Relaxed structures from a DFT study of an O vacancy near the interface of amorphous Al2O3 on amorphous InGaZnO4

They can include metastable forms and reference structures, such as a clean host or a free molecule. Learned potentials proposed many of the starting structures, and made any amorphous part.

A reaction's end (Al52Ga20H2In20O157Zn20, charge +2), relaxed in r2SCAN:
271
Lattice="11 0 0 0 11 0 0 0 25.6374" pbc="T T T"
O 7.561 9.45 0.247
O 0.228 9.895 0.28
Ga 8.31 3.736 0.393
O 5.597 7.142 0.415
In 2.531 3.938 0.575
Zn 3.514 0.532 0.74
Zn 7.004 0.218 0.836
In 3.562 7.557 1.046
Ga 5.659 5.324 1.108
O 8.936 5.344 1.107
In 10.938 6.115 1.143
O 1.393 7.673 1.057
In 9.381 9.05 1.108
O 5.875 3.269 1.28
O 3.805 5.417 1.277
O 3.312 9.803 1.631
O 3.079 2.196 1.685
O 9.09 2.644 1.664
Zn -0.001 2.845 1.746
O 0.386 0.922 1.791
Zn 1.441 9.605 1.875
O 0.928 4.473 2.161
O 5.791 0.283 2.403
O 9.659 7.511 2.545
O 8.739 10.603 2.461
Ga 5.782 2.108 2.648
O 6.377 5.612 2.853
Zn 8.441 5.817 2.994
Ga 10.328 0.262 3.136
O 4.333 7.7 3.051
Ga 2.83 2.018 3.494
O 0.37 9.691 3.507
In 4.255 9.871 3.532
Zn 8.856 2.861 3.58
O 1.079 6.71 3.671
O 7.162 2.074 3.861
O 4.577 2.685 3.94
Zn 5.007 4.703 4.016
Ga 1.331 4.872 3.984
Ga 10.741 7.935 3.999
O 2.882 0.35 4.196
In 7.369 10.922 4.212
O 1.544 2.996 4.306
O 9.366 4.558 4.266
Zn 2.913 7.094 4.252
In 6.041 7.338 4.333
O 10.076 1.438 4.517
O 6.011 9.393 4.508
O 3.202 5.16 4.564
O 7.942 6.892 5.01
O 2.958 8.808 5.115
Zn 1.58 10.15 5.061
O 6.196 4.237 5.532
O 8.786 10.058 5.506
Ga 5.711 2.436 5.559
Zn 0.133 2.943 5.689
O 10.663 8.103 5.787
O 0.86 4.921 5.909
O 6.575 0.901 5.987
In 8.309 4.989 5.992
O 5.026 6.806 6.12
In 2.792 4.098 6.444
In 9.775 0.541 6.545
O 4.131 2.367 6.614
In 8.683 8.239 6.632
O 0.827 10.742 6.746
Zn 0.295 6.533 6.785
In 3.869 8.294 6.948
O 9.717 2.641 7.036
Zn 2.742 0.935 7.104
O 1.499 2.54 7.18
O 4.132 10.393 7.321
Zn 5.666 5.402 7.381
O 9.408 6.297 7.413
O 1.746 7.687 7.624
In 6.344 10.82 7.709
O 7.428 4.429 7.803
O 7.025 8.806 7.797
Ga 0.807 9.296 7.927
O 4.014 4.536 8.079
O 8.426 0.411 8.184
In 8.078 2.556 8.53
Ga 4.4 2.715 8.578
O 10.105 9.039 8.631
O 6.065 1.885 8.656
In 0.239 3.062 8.806
Zn 8.515 5.524 9.05
O 3.321 1.169 9.111
O 4.197 8.317 9.054
Ga 3.863 10.21 9.238
O 5.955 6.113 9.266
O 1.947 9.763 9.367
O 10.927 1.118 9.512
Zn 2.254 7.602 9.592
O 9.434 3.822 9.655
In 6.312 8.148 9.662
O 5.684 10.391 9.838
O 1.695 3.922 9.993
Zn 1.634 0.539 10.081
In 9.342 10.952 10.056
O 8.316 7.077 10.246
Ga 9.983 7.914 10.159
Ga 4.687 5.283 10.293
O 4.538 3.417 10.4
O 0.488 6.937 10.388
Zn 6.091 1.295 10.563
O 8.043 1.539 10.599
O 3.204 6.395 10.758
Ga 2.869 3.026 11.188
O 9.738 9.371 11.334
In 1.205 5.341 11.596
O 2.176 1.413 11.665
In 9.199 2.877 11.707
O 3.426 9.34 11.779
O 5.441 5.914 11.997
Zn 7.528 6.28 11.962
Ga 4.246 7.491 11.954
O 5.932 8.462 11.959
O 5.205 1.217 12.24
O 10.991 3.656 12.247
Zn 5.044 10.314 12.339
O 8.134 4.545 12.404
O 2.812 4.231 12.554
O 10.099 1.058 12.723
Ga 0.92 1.288 12.976
Ga 9.813 8.953 13.143
O 8.341 7.724 13.272
Ga 2.312 9.114 13.258
Zn 4.359 4.883 13.389
O 0.57 8.291 13.404
O 3.264 7.362 13.487
O 0.575 5.627 13.644
Ga 5.921 2.041 13.673
O 7.774 2.178 13.767
Ga 6.72 8.434 13.753
O 1.561 10.763 13.809
O 5.874 3.849 14.025
Al 0.091 3.988 14.028
Al 7.764 4.04 14.048
O 6.277 10.182 14.047
O 0.977 2.478 14.335
Al 0.681 7.009 14.639
O 9.519 9.948 14.649
In 9.315 1.073 14.758
O 9.468 3.776 14.816
O 7.497 5.546 15.065
O 3.147 9.255 15.083
O 5.754 7.591 15.213
O 4.125 5.702 15.327
Al 3.654 7.518 15.294
O 5.322 1.445 15.365
Al 1.964 10.481 15.518
O 10.272 7.287 15.646
Al 6.201 10.93 15.637
O 3.091 3.403 15.823
Al 5.826 5.678 15.781
O 1.997 6.79 15.756
Al 8.71 6.518 15.969
Al 1.446 2.515 16.06
O 0.694 4.263 16.068
Al 2.469 5.053 16.072
O 7.826 0.33 16.218
Al 9.865 9.014 16.156
O 2.29 0.985 16.289
O 8.196 8.23 16.346
O 0.557 9.693 16.313
Al 4.624 2.77 16.382
O 10.576 1.867 16.506
Al 9.887 3.592 16.618
O 5.766 4.101 16.753
O 5.569 9.759 16.79
Al 6.52 8.201 16.885
O 9.02 5.189 17.149
O 8.125 2.848 17.191
O 3.982 7.669 17.3
O 6.651 6.36 17.375
Al 7.34 4.384 17.498
Al 7.898 1.2 17.743
Al 4.231 9.313 17.83
O 2.806 10.215 17.789
O 4.327 1.974 17.925
O 2.528 5.206 17.862
Al 1.072 9.626 18
Al 2.683 1.079 18.113
O 1.58 2.569 18.053
Al 2.745 6.877 18.315
O 10.147 9.129 18.363
O 10.386 3.552 18.468
O 1.393 7.988 18.537
Al 10.891 1.782 18.552
O 6.498 0.598 18.687
O 9.307 0.841 18.736
Al 1.194 4.276 18.662
O 6.714 8.497 18.694
O 0.849 0.183 18.815
O 0.206 5.783 19.011
Al 9.514 5.066 19.117
Al 7.22 6.82 19.09
Al 10.69 7.505 19.137
O 7.601 4.702 19.24
O 8.964 6.855 19.244
Al 5.124 1.575 19.468
O 4.564 9.345 19.648
Al 9.474 10.304 19.579
Al 6.38 9.98 19.756
O 3.347 0.965 19.896
O 3.472 6.695 19.958
O 0.412 1.902 20.391
O 1.908 4.153 20.399
O 6.017 6.313 20.372
O 5.966 2.891 20.53
O 7.989 10.141 20.465
Al 0.933 0.2 20.675
Al 6.561 4.607 20.679
Al 4.859 7.726 20.757
Al 3.766 10.525 20.85
O 5.543 0.382 20.909
O 9.76 4.771 20.876
O 10.975 7.718 20.886
O 2.102 9.787 20.879
O 10.415 10.364 21.036
Al 2.777 5.519 21.07
Al 1.188 2.942 21.503
O 6.186 8.764 21.468
Al 10.825 6.06 21.584
Al 1.563 8.217 21.722
Al 6.652 1.667 21.804
O 1.571 6.329 22.028
O 4.085 4.742 22.097
O 3.597 8.088 22.056
Al 7.586 9.618 22.107
O 8.301 2.337 22.273
O 7.339 4.773 22.295
Al 9.128 4.094 22.414
O 0.943 0.461 22.5
O 2.618 2.387 22.551
O 0.097 3.651 22.666
H 4.576 5.436 22.678
Al 10.549 10.263 22.845
O 3.81 10.732 22.87
O 7.093 0.156 22.971
O 9.77 6.007 23.017
O 9.038 9.09 22.981
O 5.481 2.128 23.131
Al 4.059 3.213 23.052
Al 2.375 0.785 23.338
O 0.728 8.878 23.253
H 5.259 6.199 23.404
Al 3.862 8.927 23.544
Al 6.758 5.658 23.712
Al 5.466 0.141 23.758
Al 9.262 7.491 23.768
Al 8.672 1.692 23.916
O 7.542 7.181 24.145
O 9.987 0.521 24.207
O 5.442 9.329 24.202
O 9.27 3.533 24.325
Al 0.075 3.828 24.395
O 4.087 3.441 24.769
O 2.813 8.36 24.773
O 2.111 0.466 24.992
Al 0.991 8.44 25.02
O 6.671 4.549 25.101
Al 6.525 8.276 25.139
O 7.47 1.914 25.228
Al 5.721 2.66 25.198
O 0.99 5.098 25.161
O 10.236 7.663 25.227
O 5.177 0.86 25.348
O 0.602 2.525 25.426
Al 0.406 0.711 25.571

A reaction's end (Al52Ga20H2In20O157Zn20, charge +2), relaxed in r2SCAN:
271
Lattice="11 0 0 0 11 0 0 0 25.6374" pbc="T T T"
O 5.518 7.252 0.231
O 0.241 9.931 0.239
Ga 8.389 3.713 0.276
O 7.583 9.493 0.29
In 2.56 3.946 0.477
Zn 6.883 0.243 0.716
Zn 3.599 0.537 0.739
O 8.983 5.317 1.041
In 10.957 6.121 1.119
In 3.487 7.596 1.121
O 1.37 7.71 1.053
In 9.423 9.074 1.136
O 5.82 3.196 1.24
Ga 5.67 5.117 1.171
O 3.856 5.459 1.161
O 3.085 2.235 1.628
O 9.109 2.631 1.59
O 3.329 9.784 1.619
Zn 0.016 2.863 1.686
O 0.429 0.937 1.753
Zn 1.456 9.737 1.831
O 0.954 4.469 2.144
O 5.6 0.3 2.191
O 9.708 7.479 2.537
Ga 5.796 2.048 2.636
O 8.839 10.528 2.591
O 6.412 5.597 2.821
Zn 8.488 5.778 2.928
O 4.44 7.71 3.035
Ga 10.42 0.291 3.154
Ga 2.878 2.022 3.437
Zn 8.858 2.821 3.513
O 0.447 9.695 3.503
In 4.369 9.904 3.486
O 1.194 6.717 3.642
O 7.192 1.943 3.806
O 4.624 2.677 3.924
Ga 1.371 4.862 3.951
Ga 10.833 7.917 3.962
O 2.939 0.34 4.114
Zn 5.069 4.707 4.081
O 9.317 4.527 4.216
O 1.637 2.985 4.324
Zn 3.013 7.097 4.286
In 6.137 7.393 4.34
O 6.18 9.46 4.395
In 7.634 10.933 4.422
O 10.074 1.477 4.481
O 3.247 5.158 4.54
O 8 6.912 5.041
Zn 1.682 10.125 5.017
O 3.104 8.821 5.116
O 6.25 4.161 5.529
Ga 5.719 2.372 5.565
Zn 0.1 2.808 5.628
O 10.746 8.052 5.75
O 0.831 4.851 5.835
O 8.949 10.134 5.815
In 8.325 4.982 5.97
O 6.669 0.917 6.08
O 5.102 6.776 6.089
In 2.762 3.994 6.347
O 4.113 2.276 6.565
Zn 0.349 6.468 6.732
In 8.786 8.215 6.708
O 1.002 10.669 6.753
In 3.977 8.26 6.968
In 9.955 0.439 7.072
Zn 2.755 0.855 7.095
O 1.469 2.481 7.149
O 9.712 2.567 7.099
Zn 5.662 5.361 7.396
O 9.473 6.232 7.39
O 4.218 10.349 7.367
O 1.864 7.568 7.581
O 7.444 4.447 7.799
O 7.024 8.764 7.799
In 6.394 10.805 7.8
Ga 0.919 9.159 7.852
O 3.98 4.482 7.977
O 8.38 0.375 8.494
In 8.033 2.567 8.548
Ga 4.348 2.697 8.528
O 10.191 8.902 8.456
O 6.019 1.895 8.644
In 0.233 3.069 8.765
Zn 8.552 5.534 9.03
O 3.293 1.145 9.088
O 4.229 8.271 9.089
O 10.878 1.001 9.26
O 5.931 6.063 9.289
O 1.967 9.694 9.346
Ga 3.872 10.164 9.273
Zn 2.273 7.526 9.579
O 9.456 3.845 9.65
In 6.332 8.11 9.666
O 5.652 10.405 9.932
Zn 1.585 0.501 9.967
O 1.653 3.905 10
Ga 10.002 7.949 10.074
O 8.33 7.091 10.213
O 4.497 3.389 10.373
Ga 4.698 5.252 10.361
O 0.482 6.931 10.376
In 9.327 0.225 10.473
Zn 5.972 1.411 10.569
O 7.902 1.776 10.682
O 3.19 6.348 10.786
Ga 2.832 2.993 11.172
O 9.748 9.367 11.28
O 2.08 1.381 11.575
In 1.195 5.333 11.611
In 9.144 3.075 11.702
O 3.423 9.327 11.775
O 5.415 5.89 12.037
Zn 7.503 6.373 11.974
Ga 4.229 7.478 11.97
O 5.932 8.419 11.975
O 5.154 1.22 12.272
O 10.979 3.642 12.295
Zn 5.076 10.303 12.26
O 10.056 1.01 12.432
O 8.111 4.665 12.476
O 2.791 4.168 12.567
Ga 0.853 1.256 12.906
Ga 9.807 8.935 13.086
O 8.316 7.771 13.259
Ga 2.297 9.118 13.251
Zn 4.332 4.841 13.423
O 0.548 8.281 13.394
O 3.236 7.363 13.492
O 0.553 5.613 13.637
Ga 5.941 2.01 13.685
O 7.807 2.196 13.762
Ga 6.692 8.447 13.794
O 1.493 10.754 13.791
O 5.864 3.813 14.029
O 6.273 10.205 14.049
Al 0.04 3.993 14.092
Al 7.716 4.086 14.091
O 0.733 2.346 14.352
Al 0.644 6.997 14.628
O 9.516 9.999 14.563
In 9.312 1.11 14.782
O 9.4 3.822 14.871
O 7.435 5.594 15.077
O 3.078 9.257 15.078
O 5.715 7.621 15.235
O 4.102 5.701 15.32
Al 3.614 7.525 15.302
O 5.325 1.451 15.38
Al 1.883 10.466 15.522
O 10.207 7.273 15.599
O 1.959 6.781 15.739
Al 6.188 10.931 15.655
O 3.039 3.379 15.77
Al 5.79 5.722 15.837
O 0.666 4.247 16.002
Al 2.443 5.046 16.05
Al 8.654 6.511 16.025
Al 9.817 9.012 16.044
Al 1.37 2.499 16.056
O 7.823 0.328 16.23
O 2.208 0.975 16.279
O 8.172 8.264 16.336
O 0.467 9.69 16.339
Al 4.582 2.774 16.374
O 10.491 1.88 16.538
Al 9.776 3.585 16.681
O 5.704 4.126 16.782
O 5.535 9.768 16.801
Al 6.506 8.228 16.93
O 8.925 5.181 17.206
O 8.04 2.848 17.259
O 3.942 7.676 17.282
O 6.618 6.402 17.395
Al 7.246 4.376 17.614
Al 7.872 1.182 17.775
O 2.511 5.209 17.831
Al 4.18 9.321 17.824
O 2.739 10.197 17.767
O 4.267 1.949 17.898
O 1.529 2.583 18.035
Al 0.995 9.601 18.043
Al 2.617 1.06 18.105
Al 2.723 6.877 18.322
O 10.324 3.543 18.494
O 10.176 9.108 18.514
Al 10.86 1.799 18.599
Al 1.167 4.302 18.647
O 1.374 7.97 18.566
O 6.459 0.569 18.683
O 6.742 8.517 18.715
O 0.833 0.206 18.826
O 9.289 0.847 18.768
O 0.145 5.761 18.925
Al 9.465 5.071 19.192
Al 7.204 6.809 19.151
O 7.449 4.773 19.338
O 8.944 6.853 19.321
Al 10.69 7.462 19.251
Al 5.078 1.551 19.439
O 4.553 9.359 19.631
Al 9.483 10.317 19.618
Al 6.376 9.978 19.774
O 3.322 0.939 19.884
O 3.468 6.748 19.948
O 1.938 4.213 20.335
O 0.437 1.924 20.433
O 5.963 2.84 20.422
O 5.97 6.427 20.403
O 7.988 10.209 20.477
Al 0.947 0.207 20.699
Al 6.179 4.659 20.77
Al 4.845 7.787 20.758
O 5.531 0.37 20.933
O 9.761 4.726 20.925
O 2.074 9.764 20.866
Al 3.733 10.501 20.852
O 0.062 7.508 20.994
Al 2.958 5.477 21.06
O 10.428 10.367 21.072
Al 1.303 2.993 21.457
O 6.201 8.828 21.463
Al 6.67 1.701 21.677
O 4.404 4.609 21.709
Al 1.623 8.142 21.736
Al 0.026 5.798 21.778
O 1.79 6.278 22.111
O 3.625 8.19 22.053
Al 7.624 9.644 22.097
O 8.277 2.389 22.182
O 7.189 4.813 22.315
Al 8.907 4.175 22.378
O 0.987 0.468 22.525
O 2.706 2.416 22.495
O 0.43 3.963 22.612
Al 4.166 3.31 22.889
Al 10.594 10.248 22.859
O 3.801 10.777 22.852
O 7.201 0.217 22.972
O 5.533 2.139 23.049
O 9.053 9.08 22.982
O 9.769 5.943 23.08
Al 2.416 0.864 23.342
O 0.763 8.86 23.254
Al 5.482 0.231 23.607
Al 3.864 9.005 23.553
Al 6.659 5.707 23.73
H 5.141 6.266 23.674
Al 9.287 7.472 23.745
Al 8.609 1.609 23.783
O 7.544 7.207 24.125
O 5.49 9.419 24.122
O 9.983 0.524 24.16
O 9.313 3.527 24.173
Al 0.1 3.909 24.309
O 4.138 3.508 24.643
O 2.851 8.39 24.795
O 2.152 0.524 24.999
H 5.157 6.79 25.05
Al 6.603 8.412 25.027
Al 1.007 8.458 25.012
Al 5.722 2.673 25.11
O 6.692 4.599 25.145
O 5.186 0.892 25.226
O 7.482 1.976 25.15
O 1.013 5.138 25.163
O 10.232 7.691 25.224
O 0.592 2.57 25.343
Al 0.422 0.752 25.514

A reaction's end (Al52Ga20H2In20O157Zn20, charge +2), relaxed in r2SCAN:
271
Lattice="11 0 0 0 11 0 0 0 25.6374" pbc="T T T"
O 5.587 7.123 0.318
O 7.57 9.452 0.273
O 0.238 9.904 0.283
Ga 8.347 3.649 0.382
In 2.552 3.947 0.51
Zn 3.548 0.524 0.746
Zn 6.892 0.198 0.765
In 3.57 7.564 1.049
O 1.403 7.664 1.038
Ga 5.67 5.318 1.11
O 8.96 5.289 1.054
In 10.95 6.104 1.11
In 9.396 9.06 1.152
O 5.878 3.274 1.258
O 3.817 5.424 1.253
O 3.094 2.22 1.636
O 3.33 9.776 1.609
O 9.115 2.594 1.676
O 0.422 0.917 1.805
Zn 0.025 2.84 1.753
Zn 1.464 9.616 1.868
O 0.947 4.474 2.135
O 5.667 0.302 2.272
O 9.694 7.463 2.536
Ga 5.793 2.089 2.622
O 8.808 10.54 2.576
O 6.412 5.621 2.833
Zn 8.471 5.765 2.947
O 4.408 7.705 3.034
Ga 10.397 0.261 3.184
Ga 2.864 2.014 3.448
O 0.42 9.664 3.511
In 4.33 9.885 3.492
Zn 8.864 2.802 3.596
O 1.16 6.708 3.65
O 7.168 1.982 3.834
O 4.606 2.678 3.92
Ga 1.374 4.864 3.949
Zn 5.056 4.7 4.023
Ga 10.794 7.896 3.983
O 2.916 0.336 4.133
O 9.341 4.523 4.239
O 1.581 2.981 4.278
Zn 2.987 7.094 4.254
In 6.113 7.365 4.333
O 6.112 9.43 4.438
In 7.529 10.918 4.356
O 3.242 5.151 4.543
O 10.082 1.417 4.565
O 7.989 6.909 5.045
Zn 1.65 10.122 5.033
O 3.058 8.811 5.111
O 6.236 4.192 5.514
Ga 5.73 2.396 5.551
Zn 0.127 2.874 5.648
O 8.875 10.092 5.72
O 10.724 8.059 5.767
O 0.859 4.874 5.853
In 8.321 4.986 5.979
O 6.664 0.926 6.067
O 5.082 6.787 6.101
In 2.791 4.043 6.38
O 4.13 2.315 6.572
In 8.767 8.216 6.708
O 0.942 10.699 6.746
In 9.884 0.496 6.846
Zn 0.343 6.485 6.757
In 3.947 8.275 6.956
Zn 2.757 0.885 7.086
O 9.726 2.618 7.079
O 1.496 2.511 7.152
O 4.204 10.368 7.345
Zn 5.67 5.381 7.386
O 9.462 6.233 7.401
O 1.834 7.61 7.595
O 7.433 4.439 7.801
O 7.029 8.78 7.809
In 6.406 10.815 7.784
Ga 0.879 9.207 7.874
O 4.001 4.504 8.021
O 8.43 0.4 8.411
In 8.054 2.566 8.544
Ga 4.372 2.703 8.537
O 10.165 8.9 8.484
O 6.038 1.893 8.651
In 0.241 3.074 8.771
Zn 8.534 5.535 9.035
O 3.31 1.157 9.085
O 4.223 8.29 9.075
Ga 3.875 10.183 9.249
O 10.91 1.056 9.333
O 5.945 6.083 9.283
O 1.964 9.723 9.346
Zn 2.268 7.558 9.582
O 9.454 3.85 9.653
In 6.326 8.127 9.667
O 5.661 10.405 9.913
Zn 1.611 0.526 9.988
O 1.662 3.926 10.002
Ga 9.994 7.944 10.093
O 8.325 7.089 10.227
Ga 4.694 5.264 10.328
In 9.357 0.202 10.421
O 4.511 3.398 10.384
O 0.486 6.947 10.396
Zn 5.996 1.391 10.569
O 7.931 1.737 10.667
O 3.195 6.363 10.773
Ga 2.842 3.019 11.175
O 9.738 9.368 11.298
O 2.12 1.401 11.597
In 1.194 5.346 11.613
In 9.156 3.053 11.695
O 3.427 9.323 11.772
O 5.42 5.894 12.022
Zn 7.504 6.359 11.969
Ga 4.233 7.477 11.965
O 5.934 8.427 11.978
O 5.169 1.216 12.268
O 10.988 3.639 12.293
Zn 5.072 10.302 12.268
O 10.059 1.008 12.467
O 8.118 4.649 12.468
O 2.788 4.189 12.574
Ga 0.863 1.274 12.898
Ga 9.807 8.941 13.107
Ga 2.299 9.113 13.242
O 8.324 7.758 13.276
Zn 4.342 4.852 13.408
O 0.552 8.287 13.404
O 3.24 7.358 13.49
O 0.541 5.624 13.643
Ga 5.94 2.014 13.682
O 7.803 2.196 13.763
Ga 6.7 8.446 13.788
O 1.512 10.763 13.768
O 5.866 3.819 14.032
Al 0.051 3.994 14.085
Al 7.725 4.077 14.085
O 6.279 10.201 14.051
O 0.757 2.354 14.354
Al 0.65 7.005 14.639
O 9.52 9.989 14.595
In 9.324 1.1 14.753
O 9.412 3.815 14.864
O 7.448 5.583 15.082
O 3.096 9.26 15.072
O 5.72 7.614 15.233
O 4.104 5.701 15.324
Al 3.622 7.525 15.297
O 5.328 1.449 15.378
Al 1.905 10.485 15.488
O 10.229 7.287 15.633
O 1.968 6.783 15.749
Al 6.198 10.932 15.651
O 3.048 3.383 15.777
Al 5.795 5.716 15.825
O 0.673 4.25 16.005
Al 8.669 6.521 16.005
Al 1.385 2.502 16.055
Al 2.45 5.047 16.057
Al 9.831 9.026 16.102
O 7.83 0.339 16.224
O 2.23 0.979 16.276
O 8.172 8.258 16.338
O 0.505 9.704 16.311
Al 4.593 2.775 16.369
O 10.508 1.878 16.543
Al 9.799 3.588 16.666
O 5.714 4.123 16.775
O 5.55 9.767 16.801
Al 6.507 8.218 16.922
O 8.948 5.192 17.196
O 8.059 2.861 17.257
O 3.95 7.676 17.292
O 6.616 6.391 17.398
Al 7.26 4.391 17.591
Al 7.881 1.193 17.762
O 2.515 5.204 17.845
Al 4.199 9.32 17.828
O 2.775 10.218 17.783
O 4.287 1.962 17.903
O 1.545 2.584 18.036
Al 1.034 9.626 18.002
Al 2.641 1.075 18.102
Al 2.721 6.878 18.319
O 10.155 9.133 18.42
O 10.346 3.558 18.485
O 1.379 7.995 18.536
Al 10.867 1.796 18.574
O 6.473 0.577 18.681
Al 1.173 4.295 18.666
O 6.728 8.509 18.717
O 0.843 0.201 18.812
O 9.29 0.85 18.763
O 0.171 5.789 18.931
Al 9.48 5.095 19.137
Al 7.205 6.809 19.144
Al 10.691 7.499 19.175
O 7.474 4.779 19.32
O 8.953 6.875 19.283
Al 5.099 1.565 19.441
O 4.554 9.357 19.643
Al 9.478 10.314 19.599
Al 6.378 9.981 19.767
O 3.329 0.966 19.893
O 3.45 6.736 19.959
O 0.421 1.91 20.402
O 1.903 4.185 20.381
O 5.984 6.413 20.423
O 5.977 2.848 20.455
O 7.989 10.181 20.479
Al 0.955 0.203 20.676
Al 6.262 4.648 20.766
Al 4.835 7.779 20.756
O 5.537 0.374 20.919
O 9.786 4.78 20.875
O 0.043 7.633 20.924
O 2.108 9.773 20.881
Al 3.757 10.534 20.85
O 10.439 10.361 21.043
Al 2.917 5.468 21.076
Al 1.221 2.966 21.487
O 6.176 8.823 21.485
Al 6.664 1.681 21.718
Al 10.907 5.983 21.666
Al 1.619 8.17 21.733
O 4.381 4.653 21.79
O 1.678 6.262 22.07
O 3.616 8.118 22.088
Al 7.599 9.642 22.11
O 8.323 2.304 22.2
Al 9.122 3.999 22.329
O 7.318 4.743 22.273
O 0.984 0.474 22.5
O 2.648 2.457 22.55
O 0.11 3.687 22.636
Al 10.589 10.268 22.842
Al 4.149 3.303 22.922
O 3.807 10.776 22.862
O 7.16 0.197 22.994
O 9.761 6.02 23.046
O 9.053 9.115 22.971
O 5.518 2.132 23.071
H 5.118 5.958 23.222
Al 2.398 0.863 23.349
O 0.737 8.858 23.254
Al 3.857 9.003 23.556
Al 5.472 0.208 23.685
Al 8.604 1.586 23.846
Al 7.073 5.582 23.756
Al 9.308 7.54 23.752
H 5.194 6.271 23.918
O 7.549 7.216 24.102
O 9.989 0.506 24.181
O 5.463 9.379 24.185
O 9.241 3.521 24.262
Al 0.043 3.823 24.372
O 4.135 3.525 24.669
O 2.829 8.392 24.777
O 2.124 0.496 24.995
Al 1.004 8.453 25.025
O 6.705 4.552 25.102
O 0.988 5.086 25.127
Al 6.532 8.309 25.121
O 7.468 1.918 25.208
Al 5.714 2.691 25.161
O 10.229 7.687 25.241
O 5.157 0.903 25.278
O 0.563 2.524 25.411
Al 0.414 0.716 25.572
